Relaxed surfaces of SrSiO3 (C2/c)

Miller indices refer to the conventional cell with roughly a = 12.3 Å, b = 7.1 Å, c = 10.9 Å, beta = 111.6°. A slab's termination, or an adsorbate's site, needn't be the most stable one. Unless it was free, the lattice is the bulk crystal's, which may come from another functional.

A (10-1) slab with H2O added as an adsorbate (2 H, 37 O, 12 Si and 12 Sr atoms), relaxed in r2SCAN with the first 18 atoms held:
63
Lattice="7.1522 0 0 0 13.1152 0 0 0 25.3531" pbc="T T F"
O 6.272 5.089 6.573
O 4.446 11.646 6.573
Sr 5.538 0.458 7.525
Sr 5.181 7.016 7.525
Si 6.801 4.242 7.783
Si 3.917 10.8 7.782
O 1.309 4.298 8.012
O 2.258 10.855 8.013
O 6.439 2.7 8.09
O 4.279 9.258 8.091
O 3.076 6.342 8.234
O 0.491 12.9 8.234
Si 2.329 5.158 8.987
Si 1.237 11.715 8.986
Sr 1.657 1.913 9.095
Sr 1.909 8.47 9.095
O 6.205 5.066 9.156
O 4.514 11.625 9.156
O 4.212 1.054 9.703
O 6.542 7.615 9.666
O 3.105 4.047 9.843
O 0.482 10.616 9.874
O 1.359 5.973 10.09
O 2.209 12.55 10.075
Si 6.865 6.138 10.221
Si 3.854 12.694 10.229
Sr 5.478 9.701 10.53
Sr 5.252 3.179 10.582
O 2.949 8.827 11.161
O 0.728 2.353 11.289
O 6.459 5.592 11.655
O 4.193 12.134 11.684
Sr 1.937 4.617 12.272
Sr 1.674 11.208 12.273
Si 3.306 8.255 12.61
Si 0.326 1.748 12.719
O 4.951 8.441 12.746
O 5.822 1.854 12.794
O 4.097 3.761 13.032
O 6.668 10.369 12.995
O 0.664 0.222 13.133
O 3.002 6.773 13.131
Sr 5.484 5.958 13.739
O 2.63 9.313 13.684
Sr 5.285 12.462 13.721
O 0.91 2.684 13.938
Si 4.868 2.667 13.907
Si 5.91 9.251 13.859
O 0.828 5.153 14.339
O 6.657 8.068 14.606
O 4.139 1.468 14.669
O 4.881 10.095 14.839
O 2.849 11.662 14.774
O 5.848 3.515 14.933
Si 3.219 10.113 15.064
Sr 2.013 0.754 15.195
Si 0.304 3.891 15.2
Sr 1.551 7.293 15.344
O 1.142 2.875 16.312
O 2.696 9.255 16.269
O 7.075 5.035 16.54
H 1.156 3.312 17.165
H 6.446 4.725 17.195

A (10-1) slab with H2O added as an adsorbate (2 H, 37 O, 12 Si and 12 Sr atoms), relaxed in r2SCAN with the first 18 atoms held:
63
Lattice="7.1522 0 0 0 13.1152 0 0 0 25.3531" pbc="T T F"
O 6.272 5.089 6.573
O 4.446 11.646 6.573
Sr 5.538 0.458 7.525
Sr 5.181 7.016 7.525
Si 6.801 4.242 7.783
Si 3.917 10.8 7.782
O 1.309 4.298 8.012
O 2.258 10.855 8.013
O 6.439 2.7 8.09
O 4.279 9.258 8.091
O 3.076 6.342 8.234
O 0.491 12.9 8.234
Si 2.329 5.158 8.987
Si 1.237 11.715 8.986
Sr 1.657 1.913 9.095
Sr 1.909 8.47 9.095
O 6.205 5.066 9.156
O 4.514 11.625 9.156
O 4.201 1.052 9.698
O 6.521 7.603 9.699
O 3.085 4.052 9.867
O 0.485 10.607 9.863
O 1.357 5.979 10.087
O 2.207 12.542 10.083
Si 6.861 6.127 10.244
Si 3.851 12.692 10.23
Sr 5.488 9.709 10.53
Sr 5.238 3.167 10.562
O 0.642 2.256 11.178
O 2.952 8.894 11.17
O 6.504 5.57 11.696
O 4.191 12.139 11.687
Sr 1.891 4.641 12.278
Sr 1.691 11.198 12.27
Si 0.288 1.679 12.621
Si 3.304 8.261 12.592
O 5.795 1.827 12.763
O 4.95 8.371 12.754
O 6.675 10.326 12.871
O 4.048 3.747 12.986
O 2.909 6.777 13.047
O 0.636 0.196 13.143
O 0.946 2.728 13.712
O 2.678 9.305 13.721
Sr 5.276 12.471 13.73
Sr 5.445 5.933 13.842
Si 5.971 9.217 13.788
Si 4.814 2.646 13.86
O 6.774 8.073 14.528
O 4.074 1.447 14.601
O 0.691 5.085 14.779
O 4.978 10.099 14.782
O 5.829 3.49 14.851
O 2.889 11.627 14.879
Si 0.333 3.542 15.08
Si 3.335 10.097 15.07
Sr 1.677 7.243 15.241
Sr 1.975 0.783 15.319
O 4.176 6.901 16.133
O 0.86 2.692 16.29
H 3.907 7.879 16.314
O 2.976 9.15 16.29
H 4.539 6.567 16.957

A (10-1) slab with H2O added as an adsorbate (2 H, 37 O, 12 Si and 12 Sr atoms), relaxed in r2SCAN with the first 18 atoms held:
63
Lattice="7.1522 0 0 0 13.1152 0 0 0 25.3531" pbc="T T F"
O 6.272 5.089 6.573
O 4.446 11.646 6.573
Sr 5.538 0.458 7.525
Sr 5.181 7.016 7.525
Si 6.801 4.242 7.783
Si 3.917 10.8 7.782
O 1.309 4.298 8.012
O 2.258 10.855 8.013
O 6.439 2.7 8.09
O 4.279 9.258 8.091
O 3.076 6.342 8.234
O 0.491 12.9 8.234
Si 2.329 5.158 8.987
Si 1.237 11.715 8.986
Sr 1.657 1.913 9.095
Sr 1.909 8.47 9.095
O 6.205 5.066 9.156
O 4.514 11.625 9.156
O 4.2 1.055 9.697
O 6.523 7.612 9.687
O 3.087 4.058 9.873
O 0.48 10.614 9.871
O 1.357 5.985 10.084
O 2.207 12.545 10.082
Si 6.862 6.136 10.228
Si 3.852 12.693 10.228
Sr 5.242 3.166 10.557
Sr 5.481 9.713 10.56
O 0.618 2.262 11.169
O 2.95 8.844 11.175
O 6.493 5.582 11.674
O 4.201 12.141 11.683
Sr 1.917 4.717 12.3
Sr 1.661 11.229 12.296
Si 0.272 1.696 12.616
Si 3.295 8.286 12.632
O 5.786 1.868 12.779
O 4.942 8.429 12.786
O 6.665 10.353 13.002
O 4.074 3.803 13.061
O 2.951 6.805 13.145
O 0.617 0.222 13.152
O 0.962 2.728 13.712
O 2.637 9.355 13.705
Sr 5.466 5.966 13.763
Sr 5.239 12.467 13.753
Si 4.838 2.679 13.907
Si 5.914 9.248 13.894
O 4.092 1.483 14.647
O 0.633 5.185 14.552
O 6.658 8.07 14.653
O 2.863 11.727 14.77
O 5.888 3.459 14.921
O 4.883 10.122 14.853
Si 0.382 3.667 14.998
Si 3.22 10.179 15.08
Sr 1.979 0.857 15.294
Sr 1.643 7.339 15.399
O 1.121 3.061 16.261
O 2.686 9.35 16.296
H 2.019 4.454 16.705
O 2.478 5.334 16.85
H 2.941 5.254 17.686

A (10-1) slab with NH3 added as an adsorbate (3 H, 1 N, 36 O, 12 Si and 12 Sr atoms), relaxed in r2SCAN with the first 18 atoms held:
64
Lattice="7.1522 0 0 0 13.1152 0 0 0 25.3531" pbc="T T F"
O 6.272 5.089 6.573
O 4.446 11.646 6.573
Sr 5.538 0.458 7.525
Sr 5.181 7.016 7.525
Si 6.801 4.242 7.783
Si 3.917 10.8 7.782
O 1.309 4.298 8.012
O 2.258 10.855 8.013
O 6.439 2.7 8.09
O 4.279 9.258 8.091
O 3.076 6.342 8.234
O 0.491 12.9 8.234
Si 2.329 5.158 8.987
Si 1.237 11.715 8.986
Sr 1.657 1.913 9.095
Sr 1.909 8.47 9.095
O 6.205 5.066 9.156
O 4.514 11.625 9.156
O 4.196 1.053 9.691
O 6.521 7.611 9.693
O 3.084 4.056 9.87
O 0.481 10.613 9.871
O 1.359 5.987 10.083
O 2.209 12.541 10.084
Si 6.867 6.135 10.228
Si 3.855 12.692 10.23
Sr 5.234 3.158 10.557
Sr 5.48 9.72 10.551
O 0.6 2.297 11.163
O 2.96 8.81 11.165
O 6.518 5.587 11.683
O 4.215 12.136 11.68
Sr 1.899 4.674 12.298
Sr 1.664 11.265 12.304
Si 0.26 1.725 12.615
Si 3.304 8.254 12.617
O 5.766 1.858 12.781
O 4.945 8.42 12.778
O 4.05 3.792 12.985
O 6.662 10.355 13.036
O 0.616 0.243 13.112
O 2.957 6.781 13.155
O 0.917 2.784 13.698
O 2.632 9.303 13.703
Sr 5.482 5.911 13.755
Sr 5.245 12.524 13.764
Si 4.788 2.683 13.881
Si 5.902 9.236 13.891
O 4.027 1.507 14.629
O 6.649 8.05 14.643
O 2.92 11.722 14.636
O 5.818 3.551 14.846
O 0.689 5.154 14.761
O 4.872 10.049 14.907
Si 3.209 10.192 15.03
Si 0.329 3.608 15.074
Sr 1.869 0.77 15.349
Sr 1.607 7.393 15.302
O 0.86 2.777 16.29
O 2.544 9.484 16.27
H 6.716 11.261 16.368
H 1.137 11.057 16.62
N 0.402 11.777 16.628
H 0.254 12.011 17.605

A (10-1) slab with NH3 added as an adsorbate (3 H, 1 N, 36 O, 12 Si and 12 Sr atoms), relaxed in r2SCAN with the first 18 atoms held:
64
Lattice="7.1522 0 0 0 13.1152 0 0 0 25.3531" pbc="T T F"
O 6.272 5.089 6.573
O 4.446 11.646 6.573
Sr 5.538 0.458 7.525
Sr 5.181 7.016 7.525
Si 6.801 4.242 7.783
Si 3.917 10.8 7.782
O 1.309 4.298 8.012
O 2.258 10.855 8.013
O 6.439 2.7 8.09
O 4.279 9.258 8.091
O 3.076 6.342 8.234
O 0.491 12.9 8.234
Si 2.329 5.158 8.987
Si 1.237 11.715 8.986
Sr 1.657 1.913 9.095
Sr 1.909 8.47 9.095
O 6.205 5.066 9.156
O 4.514 11.625 9.156
O 4.197 1.053 9.692
O 6.519 7.607 9.701
O 3.083 4.053 9.869
O 0.483 10.611 9.869
O 1.356 5.984 10.083
O 2.207 12.543 10.084
Si 6.862 6.13 10.238
Si 3.852 12.692 10.228
Sr 5.485 9.715 10.547
Sr 5.236 3.162 10.555
O 0.626 2.265 11.173
O 2.981 8.887 11.156
O 6.508 5.572 11.69
O 4.2 12.141 11.683
Sr 1.887 4.655 12.28
Sr 1.675 11.226 12.29
Si 0.274 1.696 12.62
Si 3.31 8.267 12.589
O 5.782 1.843 12.765
O 4.954 8.387 12.782
O 4.043 3.763 12.991
O 2.921 6.779 13.04
O 6.661 10.343 12.973
O 0.623 0.217 13.144
O 0.937 2.75 13.705
O 2.649 9.298 13.704
Sr 5.246 12.475 13.748
Sr 5.426 5.911 13.797
Si 4.81 2.663 13.868
Si 5.932 9.227 13.862
O 4.072 1.473 14.62
O 6.719 8.073 14.623
O 2.879 11.683 14.742
O 5.831 3.517 14.845
O 0.698 5.119 14.77
O 4.901 10.066 14.853
Si 0.337 3.577 15.074
Si 3.238 10.145 15.061
Sr 1.713 7.304 15.248
Sr 1.961 0.812 15.31
H 5.399 7.419 16.11
O 0.866 2.73 16.285
N 4.475 7.041 16.335
O 2.709 9.326 16.294
H 3.968 7.882 16.652
H 4.594 6.428 17.135

A (10-1) slab with NH3 added as an adsorbate (3 H, 1 N, 36 O, 12 Si and 12 Sr atoms), relaxed in r2SCAN with the first 18 atoms held:
64
Lattice="7.1522 0 0 0 13.1152 0 0 0 25.3531" pbc="T T F"
O 6.272 5.089 6.573
O 4.446 11.646 6.573
Sr 5.538 0.458 7.525
Sr 5.181 7.016 7.525
Si 6.801 4.242 7.783
Si 3.917 10.8 7.782
O 1.309 4.298 8.012
O 2.258 10.855 8.013
O 6.439 2.7 8.09
O 4.279 9.258 8.091
O 3.076 6.342 8.234
O 0.491 12.9 8.234
Si 2.329 5.158 8.987
Si 1.237 11.715 8.986
Sr 1.657 1.913 9.095
Sr 1.909 8.47 9.095
O 6.205 5.066 9.156
O 4.514 11.625 9.156
O 4.197 1.052 9.694
O 6.52 7.611 9.694
O 3.084 4.055 9.87
O 0.481 10.612 9.872
O 1.36 5.987 10.083
O 2.209 12.542 10.084
Si 6.867 6.135 10.228
Si 3.856 12.691 10.232
Sr 5.234 3.158 10.555
Sr 5.48 9.721 10.553
O 0.597 2.305 11.16
O 2.957 8.814 11.168
O 6.518 5.586 11.683
O 4.215 12.132 11.68
Sr 1.898 4.67 12.296
Sr 1.665 11.254 12.3
Si 0.259 1.724 12.609
Si 3.303 8.253 12.618
O 5.765 1.856 12.778
O 4.945 8.415 12.778
O 4.05 3.792 12.987
O 6.662 10.349 13.035
O 0.618 0.239 13.096
O 2.953 6.78 13.154
O 0.916 2.777 13.698
O 2.636 9.303 13.706
Sr 5.482 5.905 13.755
Sr 5.251 12.52 13.769
Si 4.787 2.679 13.879
Si 5.903 9.23 13.89
O 4.023 1.503 14.623
O 6.652 8.042 14.637
O 2.927 11.717 14.651
O 5.819 3.542 14.848
O 0.69 5.145 14.766
O 4.878 10.041 14.91
Si 3.215 10.185 15.039
Si 0.329 3.599 15.075
Sr 1.864 0.761 15.33
Sr 1.61 7.383 15.301
O 0.861 2.763 16.287
O 2.548 9.47 16.274
H 6.648 11.192 16.285
N 0.304 11.753 16.549
H 1.069 11.07 16.576
H 0.126 12.013 17.514

A (10-1) slab (36 O, 12 Si and 12 Sr atoms), relaxed in r2SCAN with the first 18 atoms held:
60
Lattice="7.1522 0 0 0 13.1152 0 0 0 25.3531" pbc="T T F"
O 6.272 5.089 6.573
O 4.446 11.646 6.573
Sr 5.538 0.458 7.525
Sr 5.181 7.016 7.525
Si 6.801 4.242 7.783
Si 3.917 10.8 7.782
O 1.309 4.298 8.012
O 2.258 10.855 8.013
O 6.439 2.7 8.09
O 4.279 9.258 8.091
O 3.076 6.342 8.234
O 0.491 12.9 8.234
Si 2.329 5.158 8.987
Si 1.237 11.715 8.986
Sr 1.657 1.913 9.095
Sr 1.909 8.47 9.095
O 6.205 5.066 9.156
O 4.514 11.625 9.156
O 4.198 1.052 9.693
O 6.521 7.609 9.692
O 3.086 4.055 9.869
O 0.48 10.613 9.869
O 1.36 5.985 10.084
O 2.207 12.543 10.083
Si 6.867 6.134 10.229
Si 3.852 12.692 10.229
Sr 5.237 3.157 10.551
Sr 5.482 9.715 10.551
O 0.623 2.268 11.169
O 2.942 8.825 11.169
O 6.518 5.583 11.684
O 4.2 12.14 11.684
Sr 1.905 4.692 12.303
Sr 1.662 11.25 12.303
Si 0.275 1.716 12.625
Si 3.291 8.273 12.623
O 5.783 1.864 12.77
O 4.936 8.421 12.769
O 4.056 3.794 12.984
O 6.662 10.351 12.983
O 0.623 0.241 13.16
O 2.944 6.797 13.159
O 0.937 2.783 13.698
O 2.628 9.339 13.698
Sr 5.484 5.936 13.759
Sr 5.234 12.494 13.759
Si 4.814 2.691 13.867
Si 5.904 9.248 13.866
O 4.066 1.507 14.619
O 6.65 8.064 14.62
O 5.834 3.552 14.842
O 0.702 5.15 14.764
O 4.884 10.11 14.84
O 2.863 11.707 14.762
Si 0.341 3.608 15.072
Si 3.225 10.165 15.07
Sr 1.961 0.834 15.329
Sr 1.604 7.391 15.328
O 0.871 2.761 16.281
O 2.696 9.319 16.28
